Relaxed structures from a DFT study of these cases:
- Cl in place of one Si atom in the top plane of the Si/Ti-terminated Ti5Si3(0001) surface
- Cl in place of one Si atom 2.6 Å below the Si/Ti-terminated Ti5Si3(0001) surface
- Cl in place of one Si atom 5.1 Å below the Si/Ti-terminated Ti5Si3(0001) surface

They can include metastable forms, forms that only their symmetry keeps from distorting, and reference structures, such as a clean host or a free molecule. Many lattices were held, and may come from another functional. Learned potentials proposed many of the starting structures, and made any amorphous part.

A slab (1 Cl, 17 Si and 28 Ti atoms), relaxed in rev-vdW-DF2 with the first 16 atoms held:
46
Lattice="7.4436 0 0 -3.7218 6.4463 0 0 0 26.3" pbc="T T F"
Si 2.915 0 5.5
Ti 5.585 0 5.5
Ti 0.929 1.609 5.5
Si -1.458 2.524 5.5
Si 2.264 3.922 5.5
Ti -2.793 4.837 5.5
Ti 3.722 2.149 6.776
Ti 0 4.298 6.776
Ti 1.858 0 8.052
Si 4.529 0 8.052
Ti -0.929 1.609 8.052
Si 1.458 2.524 8.052
Si -2.264 3.922 8.052
Ti 2.793 4.837 8.052
Ti 3.722 2.149 9.328
Ti 0 4.298 9.328
Si 2.925 0.001 10.606
Ti 0.923 1.597 10.598
Si -1.46 2.529 10.597
Si 2.259 3.914 10.606
Ti -2.799 4.848 10.613
Ti 1.877 6.445 10.598
Ti 3.727 2.151 11.877
Ti -0.004 4.294 11.878
Ti -0.92 1.594 13.141
Si 1.46 2.528 13.135
Si 0.803 6.445 13.135
Si -2.257 3.911 13.168
Ti 2.792 4.832 13.176
Ti -1.858 6.445 13.176
Ti 3.711 2.142 14.456
Ti 0.012 4.304 14.456
Ti 0.959 1.591 15.621
Ti -2.861 4.955 15.609
Ti 1.866 6.412 15.621
Si -1.456 2.523 15.663
Si 2.241 3.869 15.808
Si -0.748 6.44 15.808
Ti 3.919 2.279 17.193
Ti -0.21 4.192 17.193
Ti -0.691 1.198 17.9
Si 1.519 2.512 18.139
Ti 2.881 4.837 18.119
Ti -1.906 6.371 18.119
Si 0.788 6.388 18.139
Cl -2.324 4.026 19.032

A slab (1 Cl, 17 Si and 28 Ti atoms), relaxed in rev-vdW-DF2 with the first 16 atoms held:
46
Lattice="7.4436 0 0 -3.7218 6.4463 0 0 0 26.3" pbc="T T F"
Si 2.915 0 5.5
Ti 5.585 0 5.5
Ti 0.929 1.609 5.5
Si -1.458 2.524 5.5
Si 2.264 3.922 5.5
Ti -2.793 4.837 5.5
Ti 3.722 2.149 6.776
Ti 0 4.298 6.776
Ti 1.858 0 8.052
Si 4.529 0 8.052
Ti -0.929 1.609 8.052
Si 1.458 2.524 8.052
Si -2.264 3.922 8.052
Ti 2.793 4.837 8.052
Ti 3.722 2.149 9.328
Ti 0 4.298 9.328
Si 2.926 0 10.613
Ti 0.925 1.595 10.594
Si -1.459 2.528 10.593
Si 2.259 3.912 10.613
Ti -2.798 4.847 10.625
Ti 1.878 6.443 10.595
Ti 3.733 2.152 11.881
Ti -0.009 4.289 11.881
Ti -0.921 1.595 13.129
Si 1.465 2.519 13.126
Si 0.807 6.437 13.126
Si -2.258 3.911 13.198
Ti 2.797 4.828 13.175
Ti -1.858 6.438 13.175
Ti 3.716 2.125 14.458
Ti 0.023 4.291 14.458
Ti 0.953 1.548 15.594
Ti 1.905 6.395 15.594
Si -1.438 2.491 15.673
Si 2.239 3.851 15.811
Ti -2.819 4.883 15.763
Si -0.733 6.433 15.811
Ti 3.907 2.253 17.137
Ti -0.183 4.189 17.137
Ti -0.677 1.172 17.889
Si 1.537 2.552 18.078
Si 0.743 6.391 18.077
Ti 2.799 4.826 18.152
Ti -1.857 6.435 18.151
Cl -3.519 6.095 19.9

A slab (1 Cl, 17 Si and 28 Ti atoms), relaxed in rev-vdW-DF2 with the first 16 atoms held:
46
Lattice="7.4436 0 0 -3.7218 6.4463 0 0 0 26.3" pbc="T T F"
Si 2.915 0 5.5
Ti 5.585 0 5.5
Ti 0.929 1.609 5.5
Si -1.458 2.524 5.5
Si 2.264 3.922 5.5
Ti -2.793 4.837 5.5
Ti 3.722 2.149 6.776
Ti 0 4.298 6.776
Ti 1.858 0 8.052
Si 4.529 0 8.052
Ti -0.929 1.609 8.052
Si 1.458 2.524 8.052
Si -2.264 3.922 8.052
Ti 2.793 4.837 8.052
Ti 3.722 2.149 9.328
Ti 0 4.298 9.328
Si 2.932 0 10.607
Ti 5.605 0 10.575
Ti 0.925 1.596 10.607
Si 5.981 2.531 10.606
Si 2.259 3.915 10.606
Ti -2.797 4.85 10.607
Ti 3.713 2.159 11.891
Ti -0.009 4.288 11.89
Ti 1.851 0 13.102
Si 4.556 0 13.056
Ti -0.919 1.608 13.176
Si 1.455 2.541 13.168
Si 5.177 3.905 13.169
Ti 2.803 4.839 13.176
Ti 3.717 2.1 14.436
Ti -0.005 4.347 14.436
Cl 2.81 0 15.638
Ti 5.607 0 15.674
Ti 0.873 1.61 15.665
Si -1.481 2.577 15.67
Si 2.24 3.87 15.671
Ti 4.594 4.838 15.665
Ti 3.758 2.185 17.152
Ti 0.035 4.263 17.151
Ti 1.962 0.001 18.014
Ti -0.896 1.609 18.02
Ti 2.825 4.838 18.021
Si 4.608 0.001 18.31
Si 1.474 2.475 18.257
Si -2.248 3.973 18.258

A slab (1 Cl, 17 Si and 28 Ti atoms), relaxed in rev-vdW-DF2 with the first 16 atoms held:
46
Lattice="7.4436 0 0 -3.7218 6.4463 0 0 0 26.3" pbc="T T F"
Si 2.915 0 5.5
Ti 5.585 0 5.5
Ti 0.929 1.609 5.5
Si -1.458 2.524 5.5
Si 2.264 3.922 5.5
Ti -2.793 4.837 5.5
Ti 3.722 2.149 6.776
Ti 0 4.298 6.776
Ti 1.858 0 8.052
Si 4.529 0 8.052
Ti -0.929 1.609 8.052
Si 1.458 2.524 8.052
Si -2.264 3.922 8.052
Ti 2.793 4.837 8.052
Ti 3.722 2.149 9.328
Ti 0 4.298 9.328
Si -1.44 2.494 10.529
Ti -2.792 4.837 10.536
Si 2.928 0.009 10.612
Ti 0.935 1.597 10.606
Si 2.25 3.915 10.612
Ti 1.871 6.435 10.606
Ti 3.751 2.176 11.859
Ti -0.038 4.286 11.86
Si 4.483 0.004 13.136
Ti 1.848 0.062 13.143
Si 1.478 2.566 13.136
Cl -2.342 4.057 13.073
Ti 2.744 4.878 13.143
Ti -0.894 1.549 13.161
Ti 3.756 2.185 14.404
Ti -0.048 4.287 14.404
Si 2.943 0.02 15.632
Si 2.234 3.908 15.632
Ti 0.924 1.596 15.65
Si -1.465 2.538 15.733
Ti -2.809 4.866 15.708
Ti 1.878 6.445 15.65
Ti 3.702 2.153 17.097
Ti 0.007 4.318 17.097
Ti 1.88 0.008 18.023
Ti 2.775 4.822 18.023
Ti -0.95 1.647 18.078
Si 4.565 0.013 18.247
Si 1.429 2.5 18.247
Si -2.284 3.956 18.234
